Relaxed structures from a DFT study of interstitial Ni at the Si core of the basal 30° Shockley partial in SiC (P63mc)

They can include metastable forms and reference structures, such as a clean host or a free molecule. Learned potentials proposed many of the starting structures, and made any amorphous part.

The defect in the dipole's cell (C448NiSi448, charge +2), relaxed in r2SCAN:
897
Lattice="19.1785 -20.1684 -0.681 18.2296 20.1684 0.7312 0 0 12.3107" pbc="T T T"
C 20.7 -0.313 0.031
Si 17.145 0.312 0.041
Si 20.808 -2.203 0.146
C 15.397 -0.33 0.094
Si 11.869 0.266 0.05
C 17.27 -17.956 0.18
Si 20.836 -17.332 0.19
C 20.887 -15.442 0.245
C 20.895 -5.356 0.248
Si 19.101 -4.731 0.235
C 19.049 -2.835 0.167
C 24.428 -2.804 0.2
Si 15.49 -2.218 0.199
Si 26.201 -2.149 0.226
C 15.554 -15.431 0.278
Si 19.116 -14.808 0.255
C 19.14 -12.913 0.289
C 24.501 -12.929 0.313
Si 15.588 -12.282 0.324
Si 20.926 -12.291 0.29
C 15.593 -10.401 0.326
C 20.931 -10.399 0.303
Si 17.37 -9.77 0.303
Si 22.713 -9.768 0.324
C 17.362 -7.878 0.287
C 22.704 -7.864 0.32
Si 15.582 -7.258 0.301
Si 20.916 -7.248 0.287
C 15.562 -5.374 0.276
Si 13.781 -4.753 0.315
Si 24.468 -4.707 0.286
C 13.742 -2.861 0.28
Si 10.249 -2.316 0.339
C 13.807 -12.898 0.364
C 10.257 -10.384 0.431
C 26.288 -10.408 0.384
Si 12.038 -9.767 0.378
Si 28.071 -9.777 0.45
C 12.033 -7.889 0.359
Si 10.253 -7.28 0.42
Si 26.282 -7.226 0.394
C 10.249 -5.411 0.424
C 26.277 -5.308 0.363
C 28.066 -7.861 0.475
Si 8.478 -4.782 0.497
Si 29.897 -4.708 0.536
C 8.486 -2.905 0.536
C 31.672 -5.351 0.589
C 29.939 -2.801 0.591
Si 4.998 -2.22 0.649
Si 8.666 0.248 0.593
C 3.218 -2.843 0.662
Si 31.757 -2.194 0.675
C 5.072 -0.327 0.747
C 31.876 -0.295 0.811
Si 3.325 0.313 0.773
Si 35.424 0.323 0.82
Si 30.151 0.357 0.883
C 3.424 2.202 0.87
Si 7.05 2.786 0.937
Si 33.748 2.852 0.948
C 8.847 2.114 0.99
C 30.203 2.25 1.014
C 7.09 4.684 0.995
Si 5.304 5.335 0.962
Si 7.112 7.854 1.04
Si 28.487 2.987 1.149
Si 10.698 5.294 1.123
Si 32.025 5.386 1.065
C 10.691 7.21 1.124
C 28.492 4.835 1.169
C 26.709 7.305 1.239
Si 12.473 7.849 1.206
Si 28.488 7.918 1.179
C 12.465 9.752 1.215
Si 24.925 10.406 1.233
C 24.928 12.284 1.226
Si 12.474 12.917 1.244
C 24.998 2.256 1.336
C 12.498 4.683 1.261
C 23.182 4.756 1.334
Si 16.076 5.35 1.333
Si 26.71 5.435 1.251
C 16.053 7.246 1.286
C 21.384 7.267 1.316
Si 17.827 7.877 1.308
Si 23.151 7.904 1.292
C 17.818 9.766 1.294
C 23.149 9.78 1.271
Si 14.249 10.387 1.261
Si 19.596 10.401 1.295
C 14.253 12.29 1.279
C 19.603 12.294 1.3
Si 17.828 12.915 1.307
Si 23.157 12.913 1.272
C 17.852 14.806 1.335
C 23.173 14.794 1.301
Si 16.083 15.437 1.332
Si 21.41 15.433 1.335
C 14.342 2.19 1.429
C 19.707 2.216 1.443
Si 12.524 2.785 1.358
Si 17.915 2.839 1.437
Si 23.217 2.873 1.39
C 17.866 4.727 1.366
Si 21.4 5.378 1.352
C 16.131 17.335 1.388
Si 17.924 17.964 1.408
Si 25.064 0.36 1.473
C 18 19.859 1.483
C 18.06 -0.322 1.588
C 23.343 -0.298 1.555
Si 14.452 0.299 1.607
Si 19.802 0.322 1.553
C 19.93 -17.959 1.713
Si 18.17 -17.327 1.73
C 16.393 -2.846 1.738
C 21.727 -2.824 1.705
Si 18.146 -2.21 1.694
Si 23.492 -2.188 1.702
C 12.664 -0.351 1.699
C 18.215 -15.439 1.788
Si 16.451 -14.801 1.819
Si 21.793 -14.816 1.794
C 21.818 -12.917 1.827
Si 18.254 -12.288 1.833
Si 23.606 -12.299 1.849
C 18.259 -10.401 1.84
Si 20.038 -9.77 1.839
C 14.695 -7.878 1.849
C 20.029 -7.873 1.827
Si 18.246 -7.253 1.82
C 18.224 -5.365 1.785
C 23.579 -5.339 1.824
Si 16.439 -4.738 1.797
Si 21.777 -4.723 1.781
C 27.207 -2.725 1.821
Si 12.828 -2.233 1.811
C 16.471 -12.911 1.853
Si 12.927 -12.266 1.915
C 12.928 -10.394 1.908
C 23.609 -10.4 1.869
Si 14.704 -9.767 1.868
Si 25.392 -9.77 1.913
C 25.385 -7.856 1.92
Si 12.913 -7.262 1.886
Si 23.594 -7.24 1.863
C 12.894 -5.377 1.87
Si 11.113 -4.755 1.946
Si 27.19 -4.669 1.904
Si 9.364 -9.767 1.979
C 9.362 -7.895 1.965
Si 7.588 -7.271 2.025
Si 28.966 -7.235 2.03
C 7.597 -5.398 2.047
C 28.975 -5.322 2.044
C 11.067 -2.83 1.953
Si 5.838 -4.747 2.106
Si 7.665 -2.257 2.118
Si 29.055 -2.168 2.129
Si 32.585 -4.727 2.15
C 5.875 -2.855 2.163
C 32.633 -2.826 2.211
Si 2.348 -2.208 2.212
C 7.825 -0.367 2.196
Si 34.437 -2.202 2.253
C 2.417 -0.313 2.288
C 34.528 -0.306 2.346
Si 0.667 0.319 2.308
Si 6.025 0.287 2.276
C 29.282 -0.292 2.413
Si 32.784 0.334 2.372
Si 27.645 0.554 2.359
C 6.124 2.174 2.443
Si 4.344 2.819 2.427
C 32.851 2.223 2.48
Si 31.11 2.878 2.549
C 4.394 4.712 2.485
Si 9.781 2.725 2.62
C 9.792 4.644 2.626
C 31.129 4.759 2.609
Si 8.001 5.306 2.558
C 8.008 7.219 2.584
C 27.625 2.372 2.713
Si 29.377 5.432 2.695
C 29.377 7.302 2.708
Si 9.793 7.844 2.652
C 9.787 9.752 2.678
Si 11.57 10.386 2.744
Si 25.854 2.932 2.835
C 25.83 4.796 2.808
Si 13.395 5.327 2.802
C 13.376 7.23 2.761
C 24.044 7.285 2.828
Si 15.154 7.865 2.813
Si 25.816 7.913 2.784
C 15.144 9.759 2.807
C 20.486 9.772 2.833
C 25.815 9.781 2.764
Si 16.925 10.394 2.83
Si 22.261 10.407 2.814
C 11.569 12.298 2.768
C 16.932 12.291 2.841
C 22.267 12.293 2.813
Si 15.154 12.912 2.827
Si 20.495 12.917 2.84
C 11.608 2.135 2.9
C 22.36 2.231 2.949
C 15.192 4.713 2.872
C 20.529 4.737 2.904
Si 18.743 5.363 2.897
Si 24.052 5.406 2.855
C 18.722 7.256 2.855
Si 20.492 7.888 2.852
C 15.178 14.808 2.856
C 20.515 14.803 2.869
Si 18.749 15.436 2.884
C 18.793 17.331 2.939
C 26.071 -0.248 3.026
C 17.04 2.206 2.985
Si 15.238 2.824 2.957
Si 20.573 2.851 2.967
C 15.406 -0.334 3.139
C 20.707 -0.312 3.114
Si 17.149 0.312 3.1
Si 22.447 0.34 3.07
C 19.049 -2.834 3.247
Si 20.808 -2.202 3.223
C 17.271 -17.957 3.26
Si 20.838 -17.333 3.266
C 20.887 -15.443 3.323
Si 19.116 -14.808 3.333
C 20.894 -5.355 3.327
Si 19.101 -4.73 3.313
C 13.743 -2.866 3.337
C 24.447 -2.792 3.271
Si 15.491 -2.221 3.264
Si 26.231 -2.135 3.279
Si 11.792 0.255 3.299
C 15.554 -15.432 3.357
C 13.807 -12.9 3.442
C 19.14 -12.914 3.366
C 24.499 -12.926 3.39
Si 15.588 -12.283 3.4
Si 20.926 -12.292 3.367
C 15.592 -10.401 3.4
C 20.931 -10.4 3.38
Si 17.37 -9.77 3.38
Si 22.712 -9.77 3.401
C 12.033 -7.89 3.436
C 17.362 -7.878 3.363
C 22.703 -7.867 3.397
Si 15.582 -7.259 3.379
Si 20.915 -7.249 3.365
C 15.563 -5.374 3.35
C 26.28 -5.312 3.431
Si 13.782 -4.756 3.388
Si 24.475 -4.703 3.358
C 10.257 -10.386 3.509
C 26.288 -10.408 3.461
Si 12.037 -9.769 3.454
Si 28.071 -9.778 3.526
Si 10.252 -7.282 3.488
Si 26.283 -7.228 3.466
C 10.248 -5.413 3.494
C 28.066 -7.861 3.55
Si 8.476 -4.787 3.586
Si 29.898 -4.713 3.613
C 8.474 -2.915 3.647
Si 10.229 -2.315 3.6
C 31.673 -5.353 3.666
C 3.218 -2.843 3.734
C 29.939 -2.811 3.675
Si 4.999 -2.22 3.718
Si 31.759 -2.193 3.755
C 5.081 -0.326 3.79
Si 3.328 0.312 3.83
Si 8.593 0.262 3.842
C 31.891 -0.296 3.897
Si 35.427 0.322 3.903
Si 30.168 0.366 3.925
C 3.426 2.201 3.944
Si 7.036 2.801 4.022
Si 33.749 2.851 4.027
Si 5.3 5.34 4.041
C 8.812 2.138 4.086
C 30.223 2.249 4.09
C 7.082 4.694 4.074
Si 32.025 5.384 4.142
Si 7.111 7.854 4.117
C 10.218 -0.506 4.162
Si 28.505 2.951 4.213
Si 10.7 5.294 4.197
C 10.691 7.209 4.2
C 12.504 4.688 4.332
C 28.489 4.809 4.25
Si 26.713 5.426 4.326
C 26.71 7.298 4.317
Si 12.474 7.849 4.283
Si 28.487 7.915 4.256
C 12.465 9.751 4.292
C 23.15 9.779 4.348
Si 14.249 10.387 4.339
Si 24.925 10.406 4.309
C 24.929 12.284 4.303
Si 12.475 12.916 4.321
Si 23.158 12.913 4.347
C 25.006 2.267 4.406
Si 12.537 2.795 4.429
C 17.866 4.725 4.444
C 23.185 4.757 4.411
Si 16.075 5.348 4.41
Si 21.401 5.379 4.429
C 16.053 7.245 4.364
C 21.385 7.267 4.393
Si 17.827 7.877 4.386
Si 23.152 7.903 4.368
C 17.818 9.766 4.372
Si 19.596 10.401 4.373
C 14.253 12.29 4.357
C 19.603 12.294 4.378
Si 17.828 12.915 4.385
C 17.852 14.805 4.414
C 23.173 14.794 4.374
Si 16.083 15.436 4.41
Si 21.41 15.433 4.411
Si 25.115 0.39 4.508
C 14.358 2.191 4.5
C 19.708 2.216 4.521
Si 17.913 2.837 4.515
Si 23.22 2.876 4.462
C 16.131 17.334 4.467
Si 17.925 17.963 4.488
C 23.388 -0.291 4.622
Si 19.799 0.322 4.632
C 18.001 19.859 4.567
C 18.047 -0.319 4.668
Si 14.536 0.298 4.669
C 19.933 -17.96 4.792
Si 18.172 -17.328 4.809
C 16.384 -2.841 4.817
C 21.732 -2.821 4.778
Si 18.142 -2.209 4.773
Si 23.493 -2.184 4.765
C 12.848 -0.366 4.755
C 18.216 -15.44 4.866
Si 16.451 -14.801 4.897
Si 21.79 -14.813 4.872
C 16.47 -12.91 4.931
C 21.817 -12.915 4.905
Si 18.254 -12.288 4.911
Si 23.606 -12.299 4.928
C 18.259 -10.401 4.918
C 23.609 -10.4 4.947
Si 14.708 -9.773 4.945
Si 20.038 -9.77 4.917
C 14.705 -7.892 4.927
C 20.029 -7.872 4.905
Si 18.245 -7.252 4.897
Si 23.595 -7.243 4.937
C 12.928 -5.417 4.947
C 18.222 -5.363 4.863
C 23.58 -5.342 4.896
Si 16.435 -4.736 4.875
Si 21.779 -4.723 4.856
C 27.199 -2.757 4.879
Si 12.873 -2.26 4.885
Si 12.926 -12.268 4.992
C 12.928 -10.394 4.986
Si 25.393 -9.77 4.99
C 9.364 -7.888 5.043
C 25.386 -7.855 4.996
Si 12.93 -7.282 4.963
Si 11.153 -4.835 5.02
Si 27.191 -4.692 4.972
C 11.168 -3.007 5.023
Si 9.365 -9.764 5.056
Si 7.587 -7.273 5.104
Si 28.967 -7.241 5.106
C 7.589 -5.403 5.127
C 28.975 -5.33 5.12
Si 5.828 -4.753 5.184
Si 32.586 -4.729 5.227
C 5.842 -2.868 5.242
Si 7.601 -2.25 5.199
Si 29.03 -2.17 5.193
C 32.634 -2.828 5.29
Si 2.355 -2.208 5.29
Si 34.438 -2.203 5.332
C 7.614 -0.357 5.296
C 2.436 -0.313 5.366
C 29.217 -0.263 5.399
C 34.525 -0.307 5.43
Si 0.676 0.318 5.387
Si 5.928 0.303 5.367
Si 32.782 0.334 5.449
C 6.1 2.188 5.524
Si 4.334 2.831 5.507
C 32.852 2.221 5.562
Si 31.115 2.877 5.624
C 4.388 4.72 5.563
Si 8.003 5.307 5.635
Si 9.799 2.739 5.688
C 9.797 4.651 5.703
C 31.128 4.756 5.689
C 8.008 7.219 5.662
Si 9.794 7.843 5.73
Si 27.645 0.553 5.801
C 27.606 2.356 5.787
Si 29.376 5.428 5.768
C 13.375 7.228 5.84
C 29.376 7.297 5.784
C 9.788 9.751 5.756
C 25.816 9.782 5.84
Si 11.571 10.385 5.821
C 11.57 12.296 5.846
C 10.244 -0.514 5.901
Si 25.835 2.939 5.915
C 25.828 4.796 5.888
Si 13.393 5.324 5.883
Si 24.049 5.408 5.933
C 18.722 7.256 5.932
C 24.044 7.286 5.906
Si 15.154 7.864 5.89
Si 20.492 7.889 5.929
Si 25.817 7.913 5.86
C 15.144 9.758 5.884
C 20.486 9.772 5.91
Si 16.925 10.393 5.907
Si 22.261 10.407 5.891
C 16.931 12.291 5.919
C 22.268 12.294 5.89
Si 15.154 12.912 5.905
Si 20.495 12.917 5.917
C 15.178 14.807 5.933
C 20.517 14.804 5.946
C 11.638 2.154 5.959
C 22.368 2.231 6.025
Si 15.234 2.823 6.037
Si 20.575 2.851 6.043
C 15.191 4.713 5.953
C 20.531 4.737 5.98
Si 18.744 5.363 5.974
Si 18.751 15.437 5.962
C 18.796 17.332 6.017
C 25.993 -0.284 6.086
Si 22.466 0.341 6.14
C 17.037 2.207 6.066
C 15.397 -0.329 6.249
C 20.722 -0.311 6.186
Si 11.868 0.266 6.206
Si 17.145 0.313 6.196
C 17.27 -17.957 6.339
Si 20.837 -17.332 6.346
C 19.055 -2.832 6.322
C 24.407 -2.819 6.347
Si 20.817 -2.201 6.3
Si 26.155 -2.227 6.289
C 15.553 -15.433 6.436
C 20.887 -15.442 6.401
Si 19.116 -14.808 6.411
C 19.141 -12.913 6.444
Si 20.926 -12.291 6.445
C 17.362 -7.878 6.442
Si 20.916 -7.248 6.442
C 15.562 -5.374 6.431
C 20.897 -5.353 6.403
Si 19.103 -4.729 6.39
Si 24.463 -4.725 6.438
C 13.742 -2.861 6.435
Si 15.49 -2.218 6.354
C 13.806 -12.901 6.52
C 24.501 -12.929 6.468
Si 15.588 -12.283 6.479
C 15.592 -10.402 6.481
C 20.931 -10.399 6.458
C 26.288 -10.408 6.539
Si 12.037 -9.768 6.533
Si 17.37 -9.77 6.458
Si 22.713 -9.768 6.479
C 12.033 -7.89 6.514
C 22.705 -7.864 6.475
Si 15.582 -7.258 6.457
Si 26.283 -7.231 6.544
C 26.278 -5.311 6.51
Si 13.781 -4.753 6.47
Si 10.249 -2.316 6.495
C 10.256 -10.387 6.586
Si 28.071 -9.779 6.605
C 28.067 -7.862 6.629
Si 10.252 -7.28 6.575
C 10.249 -5.411 6.579
C 31.672 -5.353 6.743
Si 8.478 -4.782 6.653
Si 29.897 -4.719 6.686
C 8.486 -2.905 6.692
C 29.936 -2.807 6.742
Si 8.666 0.248 6.748
C 3.218 -2.844 6.818
Si 4.998 -2.22 6.804
Si 31.756 -2.198 6.828
C 5.072 -0.327 6.902
Si 3.325 0.312 6.929
C 31.856 -0.297 6.966
Si 35.423 0.322 6.982
Si 30.139 0.375 7.012
C 3.424 2.202 7.025
C 8.847 2.114 7.145
Si 7.05 2.786 7.092
Si 33.748 2.851 7.107
Si 5.304 5.335 7.118
C 30.208 2.249 7.17
C 7.09 4.684 7.15
Si 32.024 5.383 7.221
Si 7.112 7.854 7.195
Si 28.502 2.967 7.304
C 28.483 4.814 7.326
Si 10.698 5.294 7.278
C 10.691 7.209 7.279
Si 28.487 7.915 7.332
C 12.498 4.683 7.416
Si 26.706 5.431 7.407
C 16.053 7.246 7.441
C 26.709 7.3 7.395
Si 12.473 7.849 7.362
Si 23.151 7.905 7.446
C 12.465 9.751 7.37
C 17.818 9.766 7.449
C 23.149 9.78 7.425
Si 14.249 10.386 7.416
Si 24.925 10.406 7.387
C 14.253 12.289 7.434
C 24.928 12.284 7.381
Si 12.475 12.914 7.399
Si 23.157 12.912 7.427
Ni 27.337 -0.765 7.513
C 25.007 2.273 7.495
Si 12.524 2.785 7.513
Si 23.212 2.879 7.545
C 17.867 4.727 7.52
C 23.183 4.758 7.49
Si 16.076 5.35 7.487
Si 21.399 5.379 7.507
C 21.384 7.267 7.471
Si 17.827 7.877 7.463
Si 19.596 10.401 7.45
C 19.603 12.294 7.455
Si 17.828 12.915 7.462
C 17.851 14.805 7.491
C 23.173 14.793 7.456
Si 16.082 15.436 7.488
Si 21.41 15.433 7.491
C 16.129 17.334 7.546
Si 25.08 0.406 7.639
C 14.342 2.19 7.583
C 19.709 2.216 7.595
Si 17.915 2.839 7.591
Si 17.924 17.963 7.566
C 17.999 19.859 7.644
C 18.063 -0.321 7.74
C 23.378 -0.297 7.715
Si 19.806 0.322 7.704
Si 18.148 -2.21 7.849
Si 14.452 0.299 7.762
C 19.93 -17.959 7.87
Si 18.171 -17.326 7.887
C 18.215 -15.438 7.944
Si 21.794 -14.816 7.949
C 18.225 -5.364 7.94
Si 21.778 -4.723 7.938
C 16.395 -2.845 7.893
C 21.735 -2.821 7.862
Si 23.5 -2.189 7.866
C 12.664 -0.351 7.854
Si 16.451 -14.801 7.974
C 16.471 -12.911 8.008
C 21.818 -12.917 7.982
Si 18.254 -12.288 7.988
Si 23.607 -12.298 8.005
C 18.26 -10.401 7.995
C 23.609 -10.399 8.024
Si 14.703 -9.767 8.023
Si 20.039 -9.769 7.994
C 14.694 -7.878 8.004
C 20.03 -7.872 7.982
Si 12.913 -7.262 8.041
Si 18.246 -7.253 7.974
Si 23.595 -7.243 8.019
C 12.894 -5.377 8.025
C 23.58 -5.341 7.981
Si 16.44 -4.738 7.952
C 27.197 -2.778 8.033
Si 12.828 -2.232 7.966
Si 12.926 -12.267 8.069
C 12.927 -10.394 8.063
Si 9.364 -9.767 8.133
Si 25.393 -9.77 8.069
C 9.362 -7.895 8.12
C 25.387 -7.854 8.076
Si 11.113 -4.755 8.101
Si 27.187 -4.697 8.059
C 11.067 -2.83 8.108
Si 7.588 -7.271 8.18
Si 28.968 -7.241 8.185
C 7.597 -5.398 8.202
C 28.976 -5.327 8.198
Si 5.838 -4.747 8.261
Si 32.583 -4.729 8.306
C 5.875 -2.855 8.318
Si 7.665 -2.257 8.273
Si 29.071 -2.237 8.299
C 32.626 -2.825 8.368
Si 2.348 -2.208 8.367
Si 34.433 -2.203 8.41
C 7.826 -0.367 8.351
C 2.417 -0.313 8.445
Si 6.025 0.287 8.431
C 29.161 -0.288 8.509
C 34.509 -0.306 8.505
Si 0.668 0.32 8.464
Si 32.759 0.335 8.53
C 6.125 2.174 8.599
C 32.843 2.221 8.64
Si 4.345 2.819 8.582
C 4.394 4.712 8.64
Si 31.105 2.876 8.714
Si 8.001 5.306 8.714
C 8.008 7.219 8.739
Si 9.781 2.726 8.776
C 9.792 4.644 8.781
C 31.124 4.755 8.767
Si 9.793 7.843 8.808
C 9.787 9.752 8.834
C 27.603 2.425 8.893
Si 29.375 5.431 8.852
C 13.376 7.23 8.916
C 29.376 7.3 8.86
Si 25.814 7.915 8.939
C 25.815 9.782 8.918
Si 11.571 10.385 8.9
C 11.571 12.296 8.924
Si 27.621 0.659 9.025
Si 25.814 2.957 9.018
C 15.192 4.713 9.027
C 25.821 4.809 8.971
Si 13.395 5.327 8.957
Si 24.042 5.414 9.014
C 18.721 7.256 9.01
C 24.041 7.29 8.984
Si 15.154 7.865 8.968
Si 20.491 7.889 9.007
C 15.144 9.758 8.962
C 20.485 9.773 8.988
Si 16.925 10.394 8.985
Si 22.26 10.407 8.968
C 16.931 12.292 8.997
C 22.267 12.293 8.968
Si 15.154 12.912 8.983
Si 20.495 12.917 8.995
C 15.176 14.808 9.011
C 20.515 14.803 9.024
Si 18.749 15.436 9.039
C 11.608 2.136 9.055
C 17.04 2.206 9.139
C 22.358 2.232 9.103
Si 15.238 2.824 9.111
Si 20.57 2.852 9.121
C 20.528 4.738 9.058
Si 18.742 5.364 9.052
C 18.793 17.33 9.095
Si 22.441 0.34 9.229
C 15.406 -0.334 9.293
C 20.704 -0.312 9.261
C 26.043 -0.253 9.294
Si 17.149 0.311 9.253
C 17.268 -17.956 9.414
Si 20.838 -17.333 9.421
C 19.051 -2.834 9.402
C 24.44 -2.794 9.438
Si 15.491 -2.221 9.419
Si 20.81 -2.201 9.38
C 15.552 -15.431 9.512
C 20.888 -15.442 9.478
Si 19.117 -14.807 9.488
C 19.141 -12.913 9.522
C 24.499 -12.926 9.546
Si 20.926 -12.291 9.523
C 20.931 -10.399 9.536
Si 17.37 -9.77 9.535
C 17.362 -7.878 9.518
Si 15.582 -7.258 9.534
Si 20.916 -7.248 9.52
C 15.563 -5.374 9.505
C 20.895 -5.355 9.482
Si 13.782 -4.755 9.542
Si 19.101 -4.73 9.469
Si 24.472 -4.707 9.519
C 13.743 -2.865 9.491
Si 26.221 -2.18 9.519
Si 11.792 0.255 9.454
C 13.806 -12.899 9.597
Si 15.588 -12.282 9.555
C 15.593 -10.401 9.556
C 26.288 -10.407 9.617
Si 12.038 -9.767 9.609
Si 22.713 -9.769 9.558
C 12.033 -7.889 9.591
C 22.704 -7.866 9.554
Si 10.252 -7.281 9.643
Si 26.283 -7.228 9.626
C 10.248 -5.413 9.649
C 26.28 -5.308 9.594
C 10.257 -10.384 9.663
Si 28.071 -9.778 9.683
C 28.067 -7.861 9.707
Si 8.476 -4.787 9.741
C 31.672 -5.353 9.823
Si 29.895 -4.721 9.778
C 8.474 -2.915 9.802
C 29.939 -2.81 9.85
Si 10.229 -2.314 9.755
C 3.219 -2.843 9.889
Si 5 -2.22 9.873
Si 31.751 -2.198 9.916
C 5.082 -0.326 9.946
C 31.825 -0.294 10.047
Si 3.329 0.312 9.985
Si 8.594 0.262 9.997
Si 35.422 0.324 10.056
C 3.427 2.202 10.1
Si 30.097 0.374 10.153
C 8.812 2.138 10.242
Si 7.036 2.801 10.177
Si 33.746 2.852 10.183
C 7.082 4.694 10.23
Si 5.3 5.34 10.196
C 10.219 -0.506 10.318
C 30.194 2.253 10.253
Si 32.024 5.385 10.299
Si 7.111 7.854 10.273
Si 28.488 2.992 10.425
C 28.487 4.835 10.411
Si 10.7 5.294 10.352
C 10.691 7.21 10.355
Si 12.474 7.848 10.439
Si 28.487 7.918 10.41
C 12.465 9.751 10.448
C 12.504 4.688 10.487
Si 26.706 5.439 10.49
C 16.052 7.245 10.519
C 21.383 7.269 10.549
C 26.708 7.307 10.473
Si 17.826 7.877 10.541
Si 23.149 7.906 10.525
C 17.818 9.766 10.527
C 23.149 9.781 10.503
Si 14.249 10.386 10.494
Si 19.596 10.401 10.528
Si 24.925 10.407 10.464
C 14.253 12.29 10.512
C 19.603 12.294 10.534
C 24.929 12.285 10.457
Si 12.474 12.914 10.477
Si 17.828 12.915 10.54
Si 23.158 12.913 10.502
C 23.173 14.794 10.529
C 24.983 2.266 10.576
Si 12.537 2.795 10.584
Si 23.206 2.879 10.625
C 17.865 4.726 10.599
C 23.178 4.76 10.568
Si 16.074 5.349 10.566
Si 21.397 5.381 10.586
C 17.851 14.805 10.569
Si 16.082 15.436 10.565
Si 21.41 15.433 10.566
C 16.13 17.334 10.622
Si 17.924 17.964 10.642
Si 25.05 0.377 10.743
C 14.359 2.191 10.656
C 19.705 2.216 10.675
Si 17.912 2.837 10.67
C 17.997 19.859 10.72
C 18.043 -0.32 10.82
C 23.335 -0.295 10.78
Si 14.537 0.298 10.824
Si 19.793 0.321 10.784
C 19.933 -17.96 10.946
C 21.727 -2.824 10.938
Si 18.14 -2.209 10.927
Si 23.488 -2.184 10.941
C 12.848 -0.366 10.91
Si 18.172 -17.327 10.963
C 18.216 -15.439 11.021
Si 21.791 -14.812 11.028
C 18.222 -5.364 11.018
Si 16.434 -4.737 11.03
Si 21.777 -4.723 11.015
C 16.383 -2.842 10.971
Si 12.873 -2.26 11.04
Si 16.451 -14.8 11.051
C 16.47 -12.909 11.086
C 21.817 -12.915 11.06
Si 12.928 -12.263 11.147
Si 18.254 -12.288 11.066
Si 23.606 -12.298 11.084
C 12.929 -10.39 11.141
C 18.259 -10.401 11.073
C 23.609 -10.399 11.103
Si 14.709 -9.771 11.101
Si 20.038 -9.769 11.072
Si 25.393 -9.769 11.147
C 14.706 -7.891 11.082
C 20.029 -7.872 11.06
Si 12.93 -7.282 11.119
Si 18.244 -7.253 11.052
Si 23.595 -7.24 11.096
C 12.928 -5.416 11.103
C 23.58 -5.339 11.056
Si 27.188 -4.683 11.148
C 27.196 -2.748 11.087
Si 9.365 -9.763 11.212
C 9.365 -7.887 11.198
C 25.387 -7.853 11.154
Si 11.153 -4.835 11.176
C 11.168 -3.006 11.178
Si 7.587 -7.273 11.259
Si 28.966 -7.239 11.265
C 7.589 -5.403 11.282
C 28.973 -5.328 11.281
Si 5.828 -4.753 11.339
Si 32.585 -4.728 11.384
C 5.842 -2.868 11.397
C 32.635 -2.826 11.444
Si 2.355 -2.208 11.444
Si 7.602 -2.25 11.355
Si 29.018 -2.165 11.375
Si 34.436 -2.203 11.486
C 7.614 -0.357 11.451
C 2.436 -0.313 11.52
Si 0.676 0.318 11.539
Si 5.928 0.303 11.522
C 29.139 -0.261 11.634
C 34.514 -0.305 11.574
Si 32.768 0.338 11.604
C 6.1 2.188 11.679
C 32.845 2.224 11.713
Si 4.334 2.831 11.662
C 4.388 4.72 11.719
Si 9.8 2.739 11.843
Si 31.106 2.878 11.792
C 31.127 4.759 11.843
Si 8.003 5.307 11.791
C 8.008 7.219 11.817
C 27.586 2.386 11.943
C 9.797 4.651 11.858
Si 29.379 5.444 11.931
C 29.379 7.309 11.939
Si 9.794 7.843 11.885
C 9.788 9.752 11.912
C 25.82 4.807 12.046
Si 13.393 5.324 12.038
C 13.375 7.228 11.995
Si 15.153 7.864 12.046
Si 25.815 7.917 12.018
C 15.144 9.758 12.04
C 25.816 9.786 11.996
Si 11.57 10.386 11.977
Si 22.261 10.408 12.047
C 11.57 12.297 12.002
C 22.268 12.295 12.046
C 10.244 -0.514 12.057
C 11.639 2.154 12.114
Si 25.828 2.947 12.078
C 15.191 4.713 12.108
C 20.527 4.738 12.136
Si 18.742 5.364 12.13
Si 24.045 5.412 12.09
C 18.721 7.257 12.087
C 24.041 7.29 12.061
Si 20.491 7.889 12.085
C 20.486 9.773 12.066
Si 16.925 10.394 12.063
C 16.931 12.291 12.074
Si 15.154 12.912 12.061
Si 20.495 12.918 12.073
C 15.178 14.807 12.088
C 20.517 14.804 12.101
Si 18.751 15.437 12.117
C 17.037 2.206 12.222
C 22.356 2.231 12.184
Si 15.235 2.823 12.192
Si 20.57 2.852 12.2
C 18.796 17.332 12.171
C 25.939 -0.285 12.25
Si 22.436 0.338 12.303
Si 27.575 0.563 12.3
